Relaxed structures from a DFT study of the aqueous cleavage of the Si-N bond of Si(NH2)3-NHSiH3 (a cluster model of silicon nitride) by H2SO4; 3 further explicit waters, its parts already together

They can include metastable forms and fragments. Learned potentials proposed many of the starting structures.

The reactants' complex (18 H, 4 N, 7 O, 1 S and 2 Si atoms, singlet), relaxed in B3LYP-D4 in a continuum of water:
32
pbc="F F F"
N 0.304 -1.691 -0.584
Si 1.452 -0.298 -0.575
N 0.361 1.026 -0.017
N 2.033 0.189 -2.063
N 2.646 -0.692 0.543
Si 4.216 0.035 0.803
O -0.934 0.28 2.255
S -1.761 -0.965 2.227
O -2.829 -0.798 1.186
O -0.888 -2.112 1.833
O -2.367 -1.207 3.544
O -2.238 -1.099 -1.517
O -3.562 1.71 0.423
O -1.825 1.664 -1.644
H 0.727 -2.54 -0.978
H -0.057 -1.937 0.386
H -0.384 1.301 -0.709
H 0.893 1.881 0.187
H 2.804 -0.285 -2.529
H 1.503 0.783 -2.699
H 2.409 -1.439 1.201
H 4.201 1.378 0.18
H 5.301 -0.773 0.194
H 4.456 0.138 2.261
H -0.152 0.768 0.88
H -3.303 0.822 0.78
H -2.529 -1.045 -0.576
H -0.584 -1.5 -1.127
H -3.343 2.339 1.127
H -2.5 1.83 -0.933
H -2.148 -0.159 -1.781
H -1.9 2.392 -2.278

The products' complex (18 H, 4 N, 7 O, 1 S and 2 Si atoms, singlet), relaxed in B3LYP-D4 in a continuum of water:
32
pbc="F F F"
N -2.346 0.181 0.102
Si -0.833 -0.588 0.067
N -0.25 0.47 1.572
N -1.383 -1.579 -1.528
N 0.156 3.173 0.45
Si -1.017 3.632 -0.751
O 2.446 1.208 -1.506
S 1.993 -0.029 -0.894
O 2.294 -1.22 -1.689
O 2.412 -0.17 0.505
O 0.415 0.096 -0.883
O -0.451 -2.038 0.771
O 1.234 -3.729 -0.864
O 1.765 -2.151 2.377
H -2.606 0.888 0.782
H -3.09 0.013 -0.569
H -0.855 0.388 2.394
H 0.702 0.233 1.868
H -2.178 -2.202 -1.354
H -0.624 -2.171 -1.879
H 0.255 3.809 1.243
H -0.973 2.637 -1.845
H -0.789 4.981 -1.342
H -2.355 3.642 -0.113
H 2.205 -1.565 1.726
H 0.584 -3.353 -0.24
H -0.21 1.477 1.291
H 0.222 -2.071 1.493
H -1.651 -0.962 -2.301
H 2.151 -3.028 2.228
H 1.089 2.958 0.092
H 1.687 -2.931 -1.203

An intermediate (18 H, 4 N, 7 O, 1 S and 2 Si atoms, singlet), relaxed in B3LYP-D4 in a continuum of water:
32
pbc="F F F"
N -0.046 -1.911 0.225
Si 0.896 -0.33 0.888
N 1.903 1.325 1.221
N 2.124 -0.636 -0.622
N -0.279 -0.006 2.181
Si -1.694 0.961 2.111
O -1.511 1.933 -1.736
S -0.124 1.583 -1.428
O 0.516 0.832 -2.525
O 0.682 2.737 -1.023
O -0.21 0.62 -0.221
O 2.007 -1.266 1.806
O -3.124 -0.35 -2.024
O -0.753 -1.726 -2.661
H -0.266 -1.905 -0.789
H -0.941 -1.988 0.713
H 2.919 1.196 1.252
H 1.702 2.07 0.538
H 2.331 -1.633 -0.733
H 1.752 -0.301 -1.523
H -0.119 -0.468 3.075
H -2.747 0.46 1.186
H -1.437 2.38 1.743
H -2.289 0.965 3.478
H -1.663 -1.387 -2.501
H 0.468 -2.774 0.425
H 1.628 1.684 2.139
H -3.745 -0.207 -2.754
H 3.036 -0.187 -0.498
H -2.643 0.503 -1.929
H 1.861 -1.266 2.762
H -0.234 -0.904 -2.777

An intermediate (18 H, 4 N, 7 O, 1 S and 2 Si atoms, singlet), relaxed in B3LYP-D4 in a continuum of water:
32
pbc="F F F"
N -0.334 1.256 -2.77
Si -0.038 0.592 -1.238
N 0.201 1.759 0.196
N 1.876 0.665 -1.52
N -0.021 -1.04 -0.738
Si -1.199 -2.285 -0.968
O 3.375 -0.802 3.025
S 2.578 -0.516 1.82
O 1.327 0.238 2.211
O 2.178 -1.77 1.133
O 3.338 0.347 0.871
O -1.916 0.649 -0.904
O -2.76 0.312 1.441
O -0.941 -1.033 2.853
H -1.259 1.359 -3.177
H 0.4 1.441 -3.447
H 0.635 1.241 1.01
H -0.673 2.17 0.541
H 2.191 1.565 -1.9
H 2.454 0.502 -0.662
H 0.825 -1.361 -0.248
H -0.495 -3.588 -0.872
H -1.833 -2.168 -2.305
H -2.288 -2.281 0.044
H -2.087 -0.199 1.979
H -2.856 1.167 1.887
H 0.824 2.547 -0.02
H -2.444 1.366 -1.294
H 2.159 -0.048 -2.201
H -0.062 -0.631 2.617
H -2.27 0.504 0.072
H -0.884 -1.957 2.565

An intermediate (18 H, 4 N, 7 O, 1 S and 2 Si atoms, singlet), relaxed in B3LYP-D4 in a continuum of water:
32
pbc="F F F"
N -0.307 -2.435 -0.165
Si -0.605 -0.533 -0.469
N -1.026 -0.328 1.246
N -0.759 1.447 -0.631
N -1.861 -0.821 -1.621
Si -2.861 0.194 -2.604
O 2.755 0.278 1.792
S 1.926 1.366 2.326
O 2.553 2.081 3.427
O 1.458 2.26 1.249
O 0.642 0.705 2.943
O 0.975 -0.469 -0.947
O 2.462 1.799 -1.279
O 1.768 -2.344 1.877
H -1.129 -2.955 0.16
H 0.026 -2.906 -1.012
H -1.788 0.335 1.405
H 0.009 0.267 2.2
H -1.674 1.841 -0.388
H -0.515 1.813 -1.557
H -2.073 -1.808 -1.771
H -3.688 1.122 -1.786
H -2.058 1.044 -3.525
H -3.752 -0.683 -3.398
H 2.145 -1.437 1.843
H 0.438 -2.547 0.549
H -1.293 -1.185 1.734
H 2.219 2.108 -0.377
H -0.083 1.873 0.023
H 2.122 2.479 -1.879
H 1.443 0.375 -1.143
H 2.53 -2.934 1.779

An intermediate (18 H, 4 N, 7 O, 1 S and 2 Si atoms, singlet), relaxed in B3LYP-D4 in a continuum of water:
32
pbc="F F F"
N -0.266 -2.128 -0.375
Si -0.628 -0.23 -0.561
N -1.063 -0.216 1.257
N -0.838 1.712 -0.484
N -1.981 -0.428 -1.589
Si -2.753 -1.809 -2.314
O 2.709 0.71 1.728
S 1.833 1.786 2.268
O 2.551 2.593 3.269
O 1.381 2.661 1.134
O 0.619 1.162 2.88
O 0.932 -0.096 -1.037
O 2.296 2.203 -1.342
O 1.733 -1.855 1.684
H -1.028 -2.727 -0.04
H 0.091 -2.545 -1.241
H -1.969 0.247 1.406
H -0.371 0.316 1.869
H -1.757 2.033 -0.16
H -0.7 2.136 -1.408
H -2.43 0.442 -1.879
H -1.828 -2.549 -3.212
H -3.218 -2.768 -1.279
H -3.908 -1.308 -3.091
H 2.512 -2.429 1.663
H 0.508 -2.21 0.319
H -1.157 -1.141 1.688
H 2.124 2.455 -0.398
H -0.124 2.144 0.138
H 3.243 2.002 -1.389
H 1.394 0.768 -1.202
H 2.094 -0.932 1.701

An intermediate (18 H, 4 N, 7 O, 1 S and 2 Si atoms, singlet), relaxed in B3LYP-D4 in a continuum of water:
32
pbc="F F F"
N -0.413 0.218 -2.04
Si 0.559 0.17 -0.375
N 2.068 -0.653 -1.311
N -0.118 -1.624 -0.112
N -0.99 0.853 0.536
Si -0.815 1.417 2.236
O 2.728 0.13 3.178
S 2.8 0.324 1.739
O 3.061 1.716 1.35
O 3.71 -0.613 1.069
O 1.359 -0.021 1.21
O 1.163 1.724 -0.705
O -2.72 -1.188 0.498
O -3.233 -0.323 -1.866
H -0.044 -0.42 -2.753
H -1.435 0.004 -1.978
H 2.443 -0.01 -2.015
H 1.883 -1.539 -1.793
H -0.116 -2.204 -0.958
H -1.115 -1.632 0.24
H -1.36 1.632 -0.021
H -0.684 0.238 3.11
H 0.313 2.357 2.356
H -2.081 2.125 2.544
H -3.158 -0.707 -0.924
H -0.34 1.157 -2.446
H 2.84 -0.835 -0.647
H 1.849 2.018 -0.076
H 0.449 -2.124 0.58
H -1.78 0.114 0.55
H -3.321 -1.241 1.254
H -3.503 -1.062 -2.429

An intermediate (18 H, 4 N, 7 O, 1 S and 2 Si atoms, singlet), relaxed in B3LYP-D4 in a continuum of water:
32
pbc="F F F"
N 1.719 -0.098 0.464
Si -0.145 0.496 0.625
N -2.069 0.844 0.832
N 0.16 2.003 -0.309
N -0.541 -0.423 -1.083
Si -1.103 -2.142 -1.067
O -2.304 -1.21 2.88
S -0.927 -1.692 2.706
O -0.836 -3.144 2.633
O -0.014 -1.108 3.701
O -0.451 -1.177 1.311
O 0.192 1.217 2.132
O 2.383 2.14 -1.899
O 1.943 -0.44 -2.586
H 1.99 -0.533 -0.425
H 2.342 0.704 0.587
H -2.478 0.208 1.535
H -2.648 0.775 -0.01
H -0.543 2.222 -1.017
H 1.566 2.127 -1.298
H -1.223 0.138 -1.609
H -1.395 -2.447 -2.491
H -0.01 -3.015 -0.611
H -2.352 -2.26 -0.296
H 0.307 -0.382 -1.688
H 1.951 -0.769 1.2
H -2.195 1.795 1.187
H 0.264 0.594 2.878
H 0.214 2.821 0.301
H 2.216 2.845 -2.543
H 2.169 0.523 -2.51
H 1.819 -0.614 -3.53
